Relaxed structures from a DFT study of interstitial Se inside the layer in free-standing monolayer WSe2 (2H) under 2% biaxial compression

They can include metastable forms and reference structures, such as a clean host or a free molecule. Learned potentials proposed many of the starting structures, and made any amorphous part.

A slab (Se73W36, net moment 2 μB), relaxed in HSE06:
109
Lattice="19.3288 0 0 -9.6644 16.7392 0 0 0 19" pbc="T T F"
Se -7.69 15.6 7.427
Se -1.616 4.87 7.723
Se 4.639 15.703 7.724
Se 12.906 1.846 7.826
Se 6.451 1.867 7.811
Se 9.672 1.864 7.82
Se 0.028 2.072 7.815
Se 8.06 4.649 7.822
Se 11.286 4.643 7.824
Se 14.518 4.639 7.826
Se 4.833 4.651 7.824
Se 1.625 4.773 7.755
Se 6.452 7.434 7.816
Se 9.667 7.435 7.822
Se 12.886 7.431 7.82
Se -3.235 7.495 7.812
Se 0.014 7.519 7.814
Se 3.236 7.464 7.817
Se -4.815 10.216 7.809
Se -1.607 10.244 7.811
Se 1.6 10.236 7.806
Se 4.818 10.205 7.817
Se 8.053 10.228 7.824
Se 11.273 10.219 7.811
Se -6.358 12.939 7.816
Se 6.343 12.945 7.756
Se -3.18 12.996 7.804
Se -0.01 13.009 7.811
Se 3.16 12.968 7.814
Se 7.884 15.678 7.815
Se -4.72 15.776 7.816
Se -1.59 15.801 7.81
Se 1.556 15.793 7.812
Se 3.199 1.827 7.878
Se 16.221 1.794 7.916
Se 9.682 13.055 7.878
W 6.501 0.009 9.506
W 18.088 0.716 9.502
W 4.855 2.787 9.505
W 8.06 2.789 9.506
W 11.29 2.78 9.506
W 14.519 2.777 9.505
W 1.652 3.025 9.504
W -1.552 3.206 9.504
W 3.217 5.616 9.506
W 6.448 5.581 9.506
W 9.673 5.575 9.506
W 12.902 5.572 9.506
W -3.221 5.656 9.505
W 0.012 5.681 9.505
W -4.837 8.382 9.506
W -1.613 8.408 9.506
W 1.625 8.407 9.506
W 4.843 8.364 9.506
W 8.055 8.365 9.506
W 11.279 8.364 9.506
W 3.197 11.129 9.506
W 6.409 11.145 9.506
W 9.678 11.141 9.505
W 12.907 11.104 9.506
W -3.209 11.155 9.506
W -0.002 11.161 9.506
W 7.871 13.796 9.505
W -7.884 13.948 9.504
W -4.76 13.908 9.506
W -1.6 13.941 9.506
W 1.577 13.933 9.507
W 4.75 13.888 9.506
Se -8.792 16.236 9.494
W 6.112 16.48 9.505
W -6.357 16.592 9.504
W -0.013 16.737 9.506
W 3.156 16.7 9.506
Se 3.199 1.827 11.131
Se 16.222 1.793 11.093
Se 9.682 13.055 11.131
Se 12.906 1.846 11.186
Se 6.451 1.867 11.2
Se 9.672 1.865 11.192
Se 0.029 2.068 11.191
Se 8.06 4.65 11.19
Se 11.286 4.644 11.188
Se 14.519 4.639 11.185
Se 4.833 4.651 11.187
Se 6.453 7.434 11.196
Se 9.668 7.435 11.19
Se 12.886 7.431 11.192
Se -3.235 7.495 11.2
Se 0.014 7.518 11.198
Se 3.236 7.464 11.195
Se -4.816 10.216 11.202
Se -1.607 10.243 11.201
Se 1.6 10.236 11.207
Se 4.818 10.205 11.196
Se 8.053 10.228 11.187
Se 11.273 10.219 11.2
Se -6.36 12.941 11.194
Se -3.181 12.996 11.209
Se -0.01 13.009 11.202
Se 3.161 12.968 11.198
Se 7.889 15.68 11.191
Se -4.722 15.777 11.194
Se -1.591 15.802 11.203
Se 1.556 15.793 11.2
Se 1.624 4.772 11.255
Se -1.616 4.869 11.287
Se 6.344 12.946 11.255
Se 4.64 15.704 11.287
Se -7.701 15.606 11.573

A slab (Se73W36, charge -1, net moment 3 μB), relaxed in r2SCAN+rVV10:
109
Lattice="19.3992 0 0 -9.6996 16.8002 0 0 0 19" pbc="T T F"
Se 0.619 1.783 7.315
Se 15.548 1.784 7.317
Se 8.083 15.64 7.542
Se -7.866 15.717 7.611
Se 4.634 15.718 7.612
Se 6.415 12.968 7.744
Se 9.752 12.968 7.744
Se 3.377 1.888 7.825
Se 12.791 1.889 7.826
Se -6.389 12.993 7.828
Se 3.157 12.994 7.829
Se -4.756 15.845 7.84
Se 1.524 15.845 7.841
Se 6.505 1.874 7.907
Se 9.662 1.874 7.907
Se -1.617 4.722 7.947
Se 4.86 4.686 7.932
Se 8.083 4.672 7.945
Se 11.307 4.686 7.933
Se 1.594 4.766 7.928
Se 14.572 4.766 7.929
Se 3.228 7.473 7.935
Se 6.464 7.451 7.926
Se 9.702 7.451 7.926
Se 12.938 7.473 7.935
Se -4.822 10.248 7.91
Se 1.589 10.248 7.91
Se 4.825 10.219 7.879
Se 8.083 10.216 7.864
Se 11.342 10.219 7.878
Se -1.616 10.254 7.942
Se -3.203 13.039 7.892
Se -0.029 13.039 7.892
Se -1.616 15.856 7.897
Se -3.226 7.487 7.982
Se -0.007 7.487 7.982
Se 17.783 1.419 8.414
W -9.455 16.725 9.183
W 6.223 16.724 9.184
W 8.083 13.923 9.351
W -8.05 13.975 9.429
W 4.817 13.975 9.429
W 1.678 2.801 9.458
W 14.489 2.801 9.459
W 6.456 11.189 9.522
W 9.71 11.189 9.522
W -4.831 13.99 9.545
W 1.598 13.99 9.545
W -6.436 16.76 9.453
W 3.203 16.761 9.454
W 6.485 -0.001 9.585
W 9.682 -0.001 9.585
W 4.9 2.795 9.598
W 8.083 2.796 9.625
W 11.267 2.795 9.599
W 3.24 5.615 9.623
W 6.468 5.604 9.63
W 9.698 5.604 9.63
W 12.926 5.615 9.623
W -4.867 8.431 9.635
W 1.634 8.431 9.635
W 4.853 8.398 9.611
W 8.083 8.396 9.599
W 11.313 8.398 9.611
W -6.456 11.186 9.568
W -3.232 11.207 9.614
W 0 11.207 9.614
W 3.223 11.185 9.568
W -1.616 13.994 9.592
W -3.197 5.648 9.697
W -0.036 5.647 9.697
W -1.616 8.433 9.669
W -1.617 3.274 9.911
Se 8.084 15.957 10.811
Se 0.057 1.781 11.061
Se 16.109 1.781 11.062
Se 6.49 13.123 11.123
Se 9.677 13.123 11.122
Se -8.112 15.856 11.096
Se 4.88 15.856 11.097
Se 3.222 1.828 11.182
Se 12.945 1.828 11.183
Se 8.083 10.307 11.234
Se -6.497 13.09 11.202
Se 3.264 13.09 11.202
Se -4.88 15.866 11.221
Se 1.647 15.866 11.221
Se 6.469 1.847 11.305
Se 9.698 1.847 11.305
Se 1.63 4.605 11.27
Se 14.536 4.606 11.271
Se 4.848 4.653 11.308
Se 8.083 4.665 11.32
Se 11.318 4.654 11.308
Se 3.247 7.475 11.318
Se 6.473 7.482 11.307
Se 9.694 7.482 11.307
Se 12.919 7.475 11.319
Se -4.869 10.306 11.305
Se -1.616 10.312 11.329
Se 1.637 10.306 11.305
Se 4.868 10.298 11.259
Se 11.299 10.298 11.259
Se -3.248 13.089 11.28
Se 0.015 13.089 11.28
Se -1.616 15.86 11.283
Se -3.269 7.538 11.351
Se 0.037 7.538 11.351
Se -1.617 4.952 11.685

A slab (Se73W36, charge -1, net moment 1 μB), relaxed in r2SCAN+rVV10:
109
Lattice="19.3992 0 0 -9.6996 16.8002 0 0 0 19" pbc="T T F"
Se 0.618 1.778 7.3
Se 15.55 1.78 7.301
Se 8.084 15.643 7.565
Se -7.872 15.722 7.633
Se 4.641 15.723 7.634
Se 3.366 1.889 7.844
Se 12.802 1.889 7.844
Se -6.391 12.995 7.843
Se 3.16 12.996 7.843
Se 6.418 12.971 7.761
Se 9.75 12.971 7.761
Se 6.503 1.873 7.917
Se 9.665 1.873 7.917
Se 4.86 4.685 7.944
Se 11.307 4.685 7.944
Se 1.595 4.761 7.942
Se 14.572 4.762 7.942
Se 3.228 7.474 7.945
Se 6.465 7.451 7.937
Se 9.703 7.451 7.937
Se 12.939 7.474 7.945
Se -4.821 10.247 7.923
Se 1.59 10.247 7.923
Se 4.827 10.221 7.892
Se 8.084 10.218 7.878
Se 11.341 10.221 7.892
Se -3.204 13.039 7.904
Se -0.027 13.039 7.904
Se -4.759 15.845 7.853
Se 1.527 15.845 7.853
Se -1.616 15.855 7.909
Se -1.616 4.715 7.97
Se 8.084 4.672 7.955
Se -3.225 7.482 7.997
Se -0.007 7.481 7.997
Se -1.616 10.25 7.954
Se 17.784 1.427 8.453
W -9.461 16.73 9.203
W 6.23 16.731 9.204
W 8.084 13.925 9.372
W -8.051 13.974 9.447
W 4.82 13.975 9.447
W 1.668 2.803 9.48
W 14.5 2.804 9.48
W 6.457 11.189 9.537
W 9.71 11.189 9.537
W -6.434 16.761 9.47
W 3.203 16.761 9.47
W 4.9 2.794 9.611
W 8.084 2.795 9.634
W 11.268 2.794 9.611
W 3.241 5.617 9.634
W 6.469 5.603 9.641
W 9.698 5.603 9.641
W 12.926 5.617 9.634
W -4.867 8.429 9.647
W 1.635 8.429 9.647
W 4.854 8.398 9.622
W 8.084 8.396 9.611
W 11.314 8.398 9.622
W -6.456 11.185 9.581
W -3.231 11.205 9.626
W 0 11.205 9.626
W 3.224 11.185 9.581
W -4.831 13.99 9.558
W -1.616 13.993 9.604
W 1.599 13.99 9.558
W -3.215 16.798 9.596
W -0.016 16.798 9.596
W -3.203 5.641 9.713
W -0.029 5.641 9.713
W -1.616 8.429 9.682
W -1.614 3.264 9.932
Se 8.084 15.956 10.838
Se 0.063 1.782 11.09
Se 16.106 1.785 11.09
Se 6.49 13.122 11.141
Se 9.678 13.121 11.141
Se -8.111 15.858 11.111
Se 4.88 15.858 11.112
Se 3.222 1.83 11.197
Se 12.946 1.83 11.197
Se 8.084 10.305 11.248
Se -6.494 13.089 11.217
Se 3.263 13.089 11.217
Se -4.877 15.865 11.236
Se 1.646 15.865 11.236
Se 6.47 1.846 11.316
Se 9.698 1.846 11.316
Se 1.638 4.606 11.286
Se 14.529 4.606 11.286
Se 4.85 4.654 11.319
Se 8.084 4.664 11.33
Se 11.318 4.654 11.319
Se 3.249 7.475 11.331
Se 6.474 7.481 11.318
Se 9.694 7.481 11.318
Se 12.918 7.475 11.331
Se -4.868 10.305 11.317
Se -1.616 10.31 11.342
Se 1.637 10.305 11.317
Se 4.868 10.297 11.273
Se 11.3 10.297 11.273
Se -3.247 13.088 11.292
Se 0.016 13.088 11.292
Se -1.616 15.86 11.294
Se -3.27 7.536 11.364
Se 0.038 7.536 11.365
Se -1.617 4.951 11.7

A slab (Se73W36, charge -1, net moment 3 μB), relaxed in HSE06:
109
Lattice="19.3288 0 0 -9.6644 16.7392 0 0 0 19" pbc="T T F"
Se 0.611 1.775 7.331
Se 15.497 1.776 7.331
Se 8.054 15.586 7.555
Se -7.83 15.66 7.616
Se 4.61 15.661 7.616
Se 6.392 12.92 7.746
Se 9.716 12.92 7.746
Se 3.367 1.882 7.833
Se 12.741 1.883 7.833
Se -6.364 12.945 7.829
Se 3.143 12.946 7.829
Se -4.736 15.787 7.843
Se 1.515 15.788 7.843
Se 6.482 1.868 7.913
Se 9.626 1.868 7.913
Se 1.588 4.749 7.933
Se 4.842 4.669 7.937
Se 8.054 4.655 7.95
Se 11.265 4.669 7.937
Se 14.52 4.75 7.933
Se 3.217 7.445 7.938
Se 6.441 7.423 7.929
Se 9.667 7.423 7.929
Se 12.891 7.445 7.938
Se -4.805 10.21 7.911
Se -1.61 10.217 7.941
Se 1.584 10.211 7.911
Se 4.807 10.181 7.88
Se 8.054 10.178 7.866
Se 11.301 10.181 7.88
Se -3.191 12.992 7.892
Se -0.03 12.993 7.892
Se -1.61 15.799 7.901
Se -1.61 4.708 7.973
Se -3.214 7.463 7.981
Se -0.007 7.463 7.981
Se 17.719 1.402 8.432
W -9.42 16.656 9.184
W 6.2 16.657 9.184
W -8.019 13.92 9.427
W 4.798 13.921 9.427
W 8.054 13.871 9.353
W 1.674 2.79 9.459
W 14.434 2.791 9.459
W 6.432 11.147 9.52
W 9.676 11.147 9.52
W -4.812 13.939 9.543
W 1.591 13.939 9.543
W -6.406 16.699 9.455
W 3.185 16.699 9.455
W 4.882 2.785 9.6
W 8.054 2.787 9.627
W 11.226 2.786 9.6
W 3.227 5.594 9.624
W 6.445 5.583 9.631
W 9.662 5.583 9.631
W 12.88 5.595 9.624
W -4.848 8.401 9.632
W 1.627 8.401 9.632
W 4.836 8.368 9.61
W 8.054 8.365 9.599
W 11.272 8.368 9.61
W -6.433 11.145 9.565
W 3.212 11.145 9.565
W -3.22 11.167 9.61
W -0.001 11.167 9.61
W -1.61 13.943 9.59
W -3.202 16.737 9.586
W -0.019 16.737 9.586
W -3.195 5.64 9.698
W -0.026 5.64 9.698
W -1.61 8.405 9.666
W -1.61 3.255 9.927
Se 8.054 15.898 10.808
Se 0.065 1.759 11.057
Se 16.044 1.759 11.056
Se 6.465 13.074 11.118
Se 9.643 13.074 11.118
Se -8.079 15.795 11.091
Se 4.859 15.795 11.091
Se 3.21 1.82 11.18
Se 12.898 1.82 11.18
Se 8.054 10.27 11.229
Se -6.472 13.041 11.196
Se 3.251 13.041 11.196
Se -4.86 15.806 11.218
Se 1.64 15.806 11.218
Se 6.445 1.839 11.303
Se 9.663 1.839 11.303
Se 1.624 4.585 11.266
Se 4.831 4.638 11.305
Se 8.054 4.649 11.318
Se 11.277 4.638 11.305
Se 14.483 4.585 11.266
Se 3.236 7.45 11.313
Se 12.872 7.45 11.313
Se -3.258 7.52 11.349
Se 0.037 7.52 11.349
Se 6.449 7.456 11.303
Se 9.658 7.456 11.303
Se -4.852 10.27 11.298
Se -1.61 10.277 11.322
Se 1.631 10.27 11.297
Se 4.849 10.261 11.254
Se 11.258 10.261 11.254
Se -3.236 13.04 11.274
Se 0.015 13.041 11.274
Se -1.61 15.801 11.28
Se -1.611 4.955 11.669

A slab (Se73W36, charge -1, net moment 1 μB), relaxed in HSE06:
109
Lattice="19.3288 0 0 -9.6644 16.7392 0 0 0 19" pbc="T T F"
Se 0.613 1.771 7.316
Se 15.495 1.771 7.316
Se 8.054 15.588 7.575
Se -7.835 15.664 7.634
Se 4.614 15.665 7.634
Se 3.357 1.884 7.849
Se 12.751 1.884 7.85
Se -6.366 12.947 7.842
Se 3.145 12.947 7.842
Se 6.393 12.922 7.761
Se 9.715 12.922 7.761
Se 6.479 1.867 7.922
Se 9.629 1.867 7.922
Se 1.588 4.746 7.947
Se 4.843 4.669 7.948
Se 11.265 4.669 7.948
Se 14.52 4.746 7.947
Se 3.216 7.446 7.949
Se 6.441 7.423 7.939
Se 9.667 7.423 7.939
Se 12.892 7.446 7.949
Se -4.804 10.209 7.924
Se 1.584 10.209 7.924
Se 4.808 10.182 7.892
Se 8.054 10.179 7.879
Se 11.3 10.182 7.892
Se -3.192 12.991 7.905
Se -0.029 12.991 7.905
Se -4.738 15.787 7.854
Se -1.61 15.799 7.912
Se 1.517 15.787 7.855
Se -1.61 4.7 7.997
Se 8.054 4.655 7.959
Se -3.213 7.458 7.998
Se -0.008 7.458 7.998
Se -1.61 10.214 7.956
Se 17.718 1.41 8.463
W -9.424 16.664 9.2
W 6.204 16.664 9.2
W -8.02 13.921 9.442
W 4.799 13.921 9.442
W 8.054 13.872 9.37
W 1.666 2.794 9.48
W 14.442 2.794 9.479
W 6.433 11.148 9.533
W 9.675 11.148 9.533
W -6.406 16.7 9.469
W 3.185 16.7 9.469
W 4.882 2.785 9.611
W 8.054 2.786 9.636
W 11.226 2.785 9.612
W 3.229 5.596 9.635
W 6.446 5.584 9.641
W 9.662 5.584 9.641
W 12.879 5.596 9.635
W -4.848 8.399 9.646
W 1.627 8.399 9.646
W 4.836 8.368 9.621
W 8.054 8.366 9.609
W 11.272 8.368 9.621
W -6.433 11.145 9.577
W 3.212 11.145 9.577
W -3.22 11.165 9.623
W -0.001 11.165 9.623
W -4.812 13.939 9.555
W -1.61 13.943 9.601
W 1.592 13.939 9.555
W -3.203 16.737 9.596
W -0.018 16.737 9.596
W -3.202 5.633 9.715
W -0.019 5.633 9.715
W -1.61 8.401 9.681
W -1.61 3.242 9.948
Se 8.054 15.898 10.828
Se 0.07 1.761 11.083
Se 16.039 1.761 11.082
Se 6.465 13.073 11.133
Se 9.643 13.073 11.133
Se -8.079 15.796 11.103
Se 4.859 15.797 11.103
Se 3.21 1.821 11.193
Se 12.898 1.821 11.193
Se 8.054 10.269 11.241
Se -6.471 13.041 11.209
Se 3.25 13.041 11.21
Se -4.859 15.806 11.231
Se 1.638 15.806 11.232
Se 6.446 1.839 11.313
Se 9.662 1.839 11.313
Se 1.633 4.587 11.282
Se 4.833 4.638 11.316
Se 8.054 4.648 11.327
Se 11.275 4.638 11.316
Se 14.475 4.587 11.282
Se 3.238 7.45 11.326
Se 6.45 7.455 11.313
Se 9.658 7.455 11.313
Se 12.87 7.45 11.326
Se -4.852 10.269 11.31
Se -1.61 10.276 11.335
Se 1.631 10.269 11.31
Se 4.85 10.26 11.266
Se 11.258 10.26 11.266
Se -3.236 13.04 11.286
Se 0.015 13.04 11.286
Se -1.61 15.801 11.29
Se -3.259 7.517 11.363
Se 0.039 7.517 11.363
Se -1.61 4.951 11.684

A slab (Se73W36, charge -2, net moment 2 μB), relaxed in r2SCAN+rVV10:
109
Lattice="19.3992 0 0 -9.6996 16.8002 0 0 0 19" pbc="T T F"
Se -7.312 15.769 7.364
Se 7.313 15.769 7.364
Se 9.701 12.827 7.609
Se -6.222 12.911 7.68
Se 6.223 12.912 7.679
Se 8.027 10.161 7.834
Se 11.374 10.16 7.834
Se 0.001 1.976 7.923
Se -4.764 10.195 7.936
Se 4.765 10.195 7.936
Se -4.629 15.888 7.928
Se 4.631 15.889 7.928
Se 3.251 1.966 7.987
Se 16.15 1.967 7.988
Se -1.62 4.701 8.049
Se 1.621 4.701 8.049
Se 4.861 4.677 8.039
Se 14.539 4.677 8.04
Se 6.443 7.418 7.994
Se 9.7 7.413 7.986
Se 12.957 7.418 7.994
Se -3.209 7.453 8.014
Se 0.001 7.462 8.037
Se 3.21 7.453 8.014
Se -1.583 10.241 8.008
Se 1.584 10.241 8.008
Se -3.12 13.043 7.963
Se 3.121 13.043 7.963
Se 0.001 13.056 8.037
Se 6.502 1.879 8.065
Se 9.7 1.868 8.098
Se 12.898 1.879 8.065
Se 8.087 4.647 8.06
Se 11.313 4.647 8.06
Se 9.699 15.498 8.069
Se -1.558 15.872 8.051
Se 1.559 15.872 8.051
W -7.84 13.948 9.198
W 7.841 13.948 9.198
W 9.7 11.124 9.425
W 3.35 -0.001 9.515
W 16.05 0 9.514
W -6.436 11.188 9.517
W 6.437 11.189 9.516
W -4.821 13.962 9.548
W 4.822 13.962 9.547
W 8.071 8.398 9.633
W 11.329 8.398 9.633
W -1.575 2.824 9.721
W 1.576 2.824 9.721
W 4.86 2.816 9.723
W 14.54 2.816 9.723
W 0.001 5.623 9.741
W 3.252 5.625 9.727
W 6.471 5.602 9.731
W 9.7 5.602 9.731
W 12.93 5.602 9.732
W 16.148 5.625 9.727
W -4.838 8.387 9.679
W -1.615 8.401 9.721
W 1.617 8.401 9.72
W 4.84 8.387 9.678
W -3.211 11.186 9.661
W 0.001 11.185 9.719
W 3.213 11.186 9.66
W -1.593 13.998 9.726
W 1.594 13.998 9.726
W -3.156 16.79 9.742
W 3.157 16.79 9.742
W 0.001 0.404 9.8
W 8.086 2.808 9.774
W 11.314 2.808 9.774
W 0.001 16.793 9.781
Se 9.7 13.204 10.825
Se -8.051 15.796 11.031
Se 8.053 15.796 11.03
Se 8.113 10.35 11.215
Se 11.287 10.349 11.215
Se -6.535 13.086 11.16
Se 6.536 13.086 11.16
Se 3.222 1.793 11.331
Se 16.178 1.793 11.332
Se 9.7 7.527 11.35
Se -4.895 10.302 11.305
Se 4.896 10.302 11.304
Se -3.284 13.062 11.337
Se 3.286 13.062 11.337
Se -4.869 15.827 11.291
Se 4.87 15.827 11.291
Se 6.449 1.861 11.439
Se 12.951 1.861 11.439
Se -1.639 4.691 11.412
Se 1.641 4.691 11.411
Se 4.852 4.671 11.424
Se 8.085 4.695 11.44
Se 11.315 4.695 11.44
Se 14.549 4.671 11.424
Se -3.249 7.492 11.409
Se 0.001 7.484 11.424
Se 3.251 7.492 11.408
Se 6.483 7.508 11.374
Se 12.917 7.508 11.374
Se -1.636 10.275 11.398
Se 1.638 10.275 11.398
Se 0.001 13.044 11.42
Se 9.7 1.872 11.47
Se -1.612 15.838 11.461
Se 1.613 15.837 11.461
Se 0.001 2.05 11.636

A slab (Se73W36, charge -2), relaxed in r2SCAN+rVV10:
109
Lattice="19.3992 0 0 -9.6996 16.8002 0 0 0 19" pbc="T T F"
Se -7.573 15.744 7.246
Se 7.573 15.744 7.246
Se -6.284 12.928 7.605
Se 6.284 12.928 7.605
Se 9.7 12.873 7.566
Se 8.038 10.182 7.732
Se 11.362 10.182 7.732
Se 6.44 7.427 7.846
Se 9.7 7.426 7.826
Se 12.959 7.428 7.846
Se -4.784 10.2 7.8
Se 4.784 10.2 7.8
Se -3.162 13.047 7.795
Se 3.163 13.047 7.796
Se 0 13.053 7.839
Se -4.785 15.892 7.787
Se -1.595 15.87 7.832
Se 1.596 15.87 7.832
Se 4.786 15.892 7.787
Se 0.001 1.911 7.936
Se 6.452 1.886 7.869
Se 9.7 1.874 7.873
Se 12.948 1.886 7.869
Se 3.168 1.963 7.906
Se 16.232 1.963 7.905
Se 4.828 4.68 7.896
Se 8.075 4.657 7.87
Se 11.325 4.657 7.87
Se 14.571 4.68 7.895
Se 0.001 7.444 7.928
Se -3.198 7.453 7.881
Se 3.199 7.453 7.881
Se -1.591 10.239 7.86
Se 1.592 10.239 7.86
Se -1.601 4.667 8.007
Se 1.602 4.667 8.007
Se 9.7 15.446 8.6
W -7.85 13.928 9.21
W 7.851 13.928 9.209
W 9.7 11.132 9.353
W -6.434 11.175 9.417
W 6.435 11.175 9.418
W -4.834 13.966 9.421
W 4.835 13.966 9.421
W -6.489 16.791 9.441
W 6.489 16.791 9.44
W 9.7 5.594 9.547
W -4.836 8.39 9.538
W 4.837 8.39 9.538
W 8.076 8.388 9.493
W 11.324 8.388 9.493
W -3.221 11.196 9.509
W 0 11.205 9.549
W 3.221 11.196 9.509
W -1.601 14.002 9.521
W 1.602 14.002 9.521
W -3.201 16.793 9.527
W 0 16.792 9.543
W 3.202 16.793 9.527
W 4.852 2.821 9.575
W 8.078 2.798 9.561
W 11.322 2.798 9.561
W 14.548 2.821 9.574
W 3.263 5.646 9.615
W 6.466 5.594 9.566
W 12.934 5.594 9.566
W 16.137 5.646 9.614
W -1.615 8.413 9.591
W 1.616 8.413 9.591
W -1.544 2.819 9.731
W 1.545 2.819 9.732
W 0.001 5.644 9.675
W 0.002 0.507 9.922
Se 9.7 13.145 10.848
Se 8.101 10.312 11.11
Se 11.299 10.312 11.109
Se -6.478 13.053 11.094
Se 6.479 13.053 11.093
Se -8.022 15.795 11.124
Se -4.88 15.847 11.13
Se 4.881 15.847 11.13
Se 8.024 15.796 11.122
Se 6.464 1.843 11.241
Se 12.936 1.843 11.24
Se 9.7 1.857 11.24
Se 8.091 4.667 11.249
Se 11.309 4.667 11.249
Se 6.483 7.489 11.223
Se 9.7 7.491 11.198
Se 12.917 7.489 11.223
Se -4.871 10.289 11.178
Se -1.63 10.306 11.243
Se 1.631 10.306 11.243
Se 4.872 10.29 11.178
Se -3.257 13.082 11.176
Se 0 13.079 11.226
Se 3.258 13.082 11.176
Se -1.619 15.856 11.228
Se 1.619 15.856 11.228
Se 3.263 1.805 11.254
Se 16.136 1.804 11.253
Se -1.666 4.746 11.343
Se 1.667 4.747 11.343
Se 4.872 4.668 11.282
Se 14.528 4.668 11.282
Se -3.255 7.518 11.285
Se 0 7.532 11.318
Se 3.256 7.518 11.286
Se 0 2.172 11.754

A slab (Se73W36, charge -2, net moment 4 μB), relaxed in r2SCAN+rVV10:
109
Lattice="19.3992 0 0 -9.6996 16.8002 0 0 0 19" pbc="T T F"
Se -9.086 16.579 7.121
Se -7.295 15.385 7.806
Se -0.222 2.243 8.144
Se 3.177 1.859 8.204
Se -6.237 12.792 8.18
Se 6.335 13.017 8.24
Se -4.518 15.773 8.176
Se 4.843 4.676 8.322
Se 1.585 4.771 8.3
Se 8.061 10.249 8.344
Se 9.663 13.106 8.257
Se 7.809 15.825 8.264
Se 6.501 1.842 8.358
Se 16.04 1.924 8.405
Se 8.086 4.652 8.413
Se -1.724 4.788 8.417
Se -0.027 7.496 8.437
Se 3.213 7.491 8.385
Se 6.453 7.46 8.382
Se 9.698 7.45 8.421
Se -4.784 10.174 8.443
Se 11.343 10.219 8.369
Se 1.609 10.263 8.439
Se 4.825 10.256 8.404
Se -3.111 12.983 8.405
Se 3.197 13.059 8.444
Se -1.512 15.83 8.426
Se 4.741 15.869 8.41
Se 9.708 1.851 8.459
Se 12.885 1.873 8.487
Se 11.304 4.66 8.477
Se 14.501 4.693 8.489
Se 12.935 7.446 8.473
Se -3.249 7.477 8.48
Se -1.585 10.234 8.461
Se 0.038 13.034 8.454
Se 1.609 15.855 8.465
W 19.129 0.319 9.675
W -7.839 13.783 9.778
W -6.2 16.694 9.755
W 1.497 2.837 9.881
W 7.888 13.911 9.945
W 4.798 2.777 9.956
W 3.223 5.592 10.027
W 6.462 11.244 10.045
W 9.7 11.209 9.984
W -4.805 13.961 9.966
W 16.064 0.015 10.058
W 8.058 2.782 10.099
W 17.706 2.887 10.056
W -0.02 5.607 10.081
W 6.438 5.585 10.062
W 9.669 5.6 10.129
W 1.616 8.393 10.116
W 4.84 8.381 10.079
W 8.061 8.402 10.071
W 11.302 8.404 10.114
W -6.416 11.164 10.071
W -3.201 11.157 10.136
W 3.231 11.184 10.118
W -1.567 13.977 10.128
W 4.863 13.978 10.087
W -3.191 16.739 10.053
W 11.279 2.8 10.173
W 14.5 2.821 10.163
W 12.898 5.607 10.181
W 16.121 5.638 10.177
W -1.621 8.394 10.166
W 14.547 8.38 10.177
W 0.017 11.182 10.155
W 1.61 13.993 10.158
W 0.013 16.789 10.16
W 3.195 16.788 10.161
Se -8.191 15.91 11.043
Se 3.134 1.733 11.502
Se 9.754 13.178 11.523
Se 8.144 15.876 11.539
Se -0.025 1.867 11.627
Se 6.371 1.843 11.711
Se 1.62 4.591 11.693
Se 4.802 4.592 11.702
Se 8.106 10.311 11.717
Se 11.282 10.322 11.742
Se -6.447 13.09 11.713
Se -4.878 15.824 11.686
Se 9.639 1.866 11.839
Se 16.157 1.862 11.793
Se -1.624 4.675 11.811
Se 8.021 4.654 11.783
Se 0.021 7.432 11.813
Se 3.24 7.417 11.766
Se 6.453 7.451 11.761
Se 9.658 7.493 11.791
Se 1.644 10.24 11.827
Se -4.856 10.275 11.829
Se 4.888 10.257 11.762
Se -3.252 13.074 11.757
Se 3.262 13.053 11.806
Se 6.479 13.065 11.81
Se 4.86 15.849 11.804
Se -1.636 15.852 11.815
Se 12.902 1.861 11.857
Se 11.26 4.677 11.853
Se 14.516 4.673 11.872
Se -3.238 7.478 11.879
Se 12.886 7.49 11.854
Se -1.602 10.259 11.854
Se 0.008 13.046 11.85
Se 1.608 15.851 11.866
